Relaxed structures: P63/mmc Ti2GaC(0001) on Fm-3m Cu(100)

5 cells of Ti2GaC(0001) on 6 of Cu(100), with [1-100] along [011]; the film is strained by −1.2% and −4.9% in the plane and +1.7% along its normal. The learned potential PET-MAD placed the film on the substrate, for up to three pairs of terminations. DFT then relaxed up to 6 Å on each side of the interface, with the rest of the substrate held and the rest of the film rigid, and the same atoms of each slab alone.

The interface (10 C, 42 Cu, 10 Ga and 20 Ti atoms), relaxed in r2SCAN+rVV10:
82
Lattice="-5.0479 0 0 -2.5239 -7.5718 0 0 0 38.4" pbc="T T F"
Cu -5.048 -5.049 7.237
Cu -2.524 -5.049 7.237
Cu -5.048 -2.525 7.237
Cu -2.524 -2.525 7.237
Cu -5.048 -0.001 7.237
Cu -2.524 -0.001 7.237
Cu -6.311 -6.311 8.955
Cu -3.787 -6.311 8.955
Cu -3.787 -3.787 8.955
Cu -1.263 -3.787 8.955
Cu -3.787 -1.263 8.955
Cu -1.263 -1.263 8.955
Cu -5.047 -7.571 10.733
Cu -2.523 -7.571 10.733
Cu -5.047 -5.047 10.733
Cu -2.523 -5.047 10.733
Cu -5.047 -2.523 10.733
Cu -2.523 -2.523 10.733
Cu -6.31 -6.31 12.487
Cu -3.786 -6.31 12.487
Cu -3.786 -3.786 12.487
Cu -1.262 -3.786 12.487
Cu -3.786 -1.262 12.487
Cu -1.262 -1.262 12.487
Cu -2.533 -7.57 14.259
Cu -5.043 -5.048 14.262
Cu -2.528 -5.046 14.261
Cu -5.053 -2.524 14.26
Cu -2.519 -2.525 14.263
Cu -2.514 -0.002 14.264
Cu -6.313 -6.311 16.005
Cu -6.308 -3.789 16.032
Cu -3.787 -3.784 16.029
Cu -3.791 -1.261 16.003
Cu -3.781 -6.308 16.055
Cu -1.257 -1.264 16.056
Cu -7.529 -7.569 17.83
Cu -5.065 -5.072 17.81
Cu -2.504 -5.028 17.82
Cu -5.027 -2.54 17.82
Cu -2.546 -2.502 17.808
Cu -2.559 -0.002 17.807
Ti -3.821 -7.56 20.014
Ti -6.352 -6.07 19.981
Ti -3.823 -4.49 19.997
Ti -1.3 -3.058 19.997
Ti -3.827 -1.48 19.982
C -5.518 -7.56 21.185
C -2.999 -6.037 21.161
C -5.519 -4.542 21.177
C -2.995 -3.005 21.176
C -5.522 -1.51 21.161
Ti -7.213 -7.56 22.336
Ti -4.685 -6.043 22.335
Ti -2.162 -4.536 22.335
Ti -4.688 -3.013 22.335
Ti -2.16 -1.506 22.335
Ga -3.869 -7.555 24.552
Ga -6.393 -6.04 24.552
Ga -3.87 -4.526 24.552
Ga -1.345 -3.012 24.552
Ga -3.869 -1.497 24.552
Ti -7.225 -7.555 26.741
Ti -4.701 -6.04 26.741
Ti -2.177 -4.526 26.741
Ti -4.701 -3.012 26.741
Ti -2.177 -1.497 26.741
C -5.533 -7.555 27.907
C -3.009 -6.041 27.907
C -5.533 -4.527 27.907
C -3.009 -3.013 27.907
C -5.533 -1.498 27.907
Ti -3.842 -7.555 29.084
Ti -6.366 -6.04 29.084
Ti -3.842 -4.526 29.084
Ti -1.318 -3.012 29.084
Ti -3.842 -1.497 29.084
Ga -7.196 -7.554 31.256
Ga -4.673 -6.04 31.256
Ga -2.149 -4.525 31.256
Ga -4.673 -3.011 31.256
Ga -2.149 -1.497 31.256

The strained slab of P63/mmc Ti2GaC(0001) alone (10 C, 10 Ga and 20 Ti atoms), relaxed in r2SCAN+rVV10:
40
Lattice="-5.0479 0 0 -2.5239 -7.5718 0 0 0 25.6" pbc="T T F"
Ti -3.822 -7.563 7.157
Ti -6.347 -6.049 7.158
Ti -3.822 -4.534 7.157
Ti -1.298 -3.02 7.157
Ti -3.823 -1.506 7.158
C -5.512 -7.562 8.323
C -2.988 -6.048 8.323
C -5.512 -4.533 8.323
C -2.988 -3.019 8.323
C -5.512 -1.505 8.323
Ti -7.201 -7.563 9.502
Ti -4.678 -6.048 9.502
Ti -2.154 -4.534 9.502
Ti -4.678 -3.02 9.502
Ti -2.154 -1.505 9.502
Ga -3.855 -7.561 11.717
Ga -6.379 -6.047 11.717
Ga -3.855 -4.532 11.717
Ga -1.331 -3.018 11.717
Ga -3.855 -1.504 11.717
Ti -7.21 -7.561 13.906
Ti -4.686 -6.047 13.906
Ti -2.162 -4.532 13.906
Ti -4.686 -3.018 13.906
Ti -2.162 -1.504 13.906
C -5.519 -7.562 15.072
C -2.995 -6.048 15.072
C -5.519 -4.533 15.072
C -2.995 -3.019 15.072
C -5.519 -1.504 15.072
Ti -3.827 -7.561 16.249
Ti -6.351 -6.047 16.249
Ti -3.827 -4.532 16.249
Ti -1.303 -3.018 16.249
Ti -3.827 -1.504 16.249
Ga -7.182 -7.56 18.421
Ga -4.658 -6.046 18.421
Ga -2.134 -4.532 18.421
Ga -4.658 -3.017 18.421
Ga -2.134 -1.503 18.421

The interface (10 C, 42 Cu, 10 Ga and 20 Ti atoms), relaxed in r2SCAN+rVV10:
82
Lattice="-5.0479 0 0 -2.5239 -7.5718 0 0 0 38.4" pbc="T T F"
Cu -5.048 -5.049 7.327
Cu -2.524 -5.049 7.327
Cu -5.048 -2.525 7.327
Cu -2.524 -2.525 7.327
Cu -5.048 -0.001 7.327
Cu -2.524 -0.001 7.327
Cu -6.311 -6.311 9.045
Cu -3.787 -6.311 9.045
Cu -3.787 -3.787 9.045
Cu -1.263 -3.787 9.045
Cu -3.787 -1.263 9.045
Cu -1.263 -1.263 9.045
Cu -5.047 -7.571 10.823
Cu -2.523 -7.571 10.823
Cu -5.047 -5.047 10.823
Cu -2.523 -5.047 10.823
Cu -5.047 -2.523 10.823
Cu -2.523 -2.523 10.823
Cu -6.31 -6.31 12.577
Cu -3.786 -6.31 12.577
Cu -3.786 -3.786 12.577
Cu -1.262 -3.786 12.577
Cu -3.786 -1.262 12.577
Cu -1.262 -1.262 12.577
Cu -2.522 -5.051 14.347
Cu -2.522 -2.524 14.349
Cu -5.044 -7.567 14.358
Cu -5.044 -5.044 14.366
Cu -5.045 -2.524 14.361
Cu -5.043 -0.001 14.351
Cu -6.317 -6.315 16.125
Cu -3.766 -6.301 16.142
Cu -3.763 -3.794 16.14
Cu -1.275 -3.776 16.125
Cu -3.773 -1.277 16.125
Cu -1.258 -1.243 16.125
Cu -5.052 -7.514 17.904
Cu -5.074 -5.041 17.893
Cu -5.051 -2.574 17.899
Cu -2.498 -2.458 17.938
Cu -5.014 -0.068 17.937
Cu -2.492 -5.051 17.952
Ga -6.397 -6.477 19.854
Ga -1.343 -3.595 19.853
Ga -3.868 -1.863 19.905
Ga -1.342 -0.627 19.91
Ga -3.866 -5.027 19.963
Ti -4.729 -6.566 22.088
Ti -2.2 -5.041 22.09
Ti -4.729 -3.515 22.088
Ti -2.206 -2.029 22.088
Ti -4.729 -0.482 22.088
C -3.039 -6.551 23.265
C -5.557 -5.04 23.257
C -3.039 -3.529 23.265
C -5.562 -2.007 23.26
C -3.037 -0.501 23.26
Ti -6.396 -6.553 24.426
Ti -3.874 -5.039 24.427
Ti -1.348 -3.525 24.425
Ti -3.874 -2.009 24.426
Ti -1.35 -0.496 24.425
Ga -4.691 -6.556 26.639
Ga -2.167 -5.041 26.639
Ga -4.691 -3.527 26.639
Ga -2.167 -2.013 26.639
Ga -4.691 -0.498 26.639
Ti -6.385 -6.556 28.828
Ti -3.861 -5.042 28.828
Ti -1.337 -3.527 28.828
Ti -3.861 -2.013 28.828
Ti -1.337 -0.499 28.828
C -3.031 -6.558 29.995
C -5.555 -5.044 29.995
C -3.031 -3.529 29.995
C -5.555 -2.015 29.995
C -3.031 -0.501 29.995
Ti -4.72 -6.558 31.176
Ti -2.196 -5.044 31.176
Ti -4.72 -3.53 31.176
Ti -2.196 -2.015 31.176
Ti -4.72 -0.501 31.176

The strained slab of P63/mmc Ti2GaC(0001) alone (10 C, 10 Ga and 20 Ti atoms), relaxed in r2SCAN+rVV10:
40
Lattice="-5.0479 0 0 -2.5239 -7.5718 0 0 0 25.6" pbc="T T F"
Ga -6.406 -6.545 7.155
Ga -3.882 -5.031 7.155
Ga -1.358 -3.516 7.155
Ga -3.882 -2.002 7.155
Ga -1.358 -0.487 7.155
Ti -4.711 -6.552 9.328
Ti -2.187 -5.037 9.328
Ti -4.711 -3.523 9.328
Ti -2.187 -2.009 9.328
Ti -4.711 -0.494 9.328
C -3.024 -6.55 10.51
C -5.548 -5.036 10.51
C -3.024 -3.521 10.51
C -5.548 -2.007 10.51
C -3.024 -0.493 10.51
Ti -6.385 -6.549 11.666
Ti -3.861 -5.034 11.666
Ti -1.337 -3.52 11.666
Ti -3.861 -2.006 11.666
Ti -1.337 -0.491 11.666
Ga -4.683 -6.549 13.883
Ga -2.159 -5.035 13.883
Ga -4.683 -3.521 13.883
Ga -2.159 -2.006 13.883
Ga -4.683 -0.492 13.883
Ti -6.377 -6.55 16.072
Ti -3.853 -5.035 16.072
Ti -1.329 -3.521 16.072
Ti -3.853 -2.007 16.072
Ti -1.329 -0.492 16.072
C -3.023 -6.552 17.239
C -5.547 -5.038 17.239
C -3.023 -3.523 17.239
C -5.547 -2.009 17.239
C -3.023 -0.494 17.239
Ti -4.712 -6.552 18.42
Ti -2.188 -5.038 18.42
Ti -4.712 -3.523 18.42
Ti -2.188 -2.009 18.42
Ti -4.712 -0.495 18.42
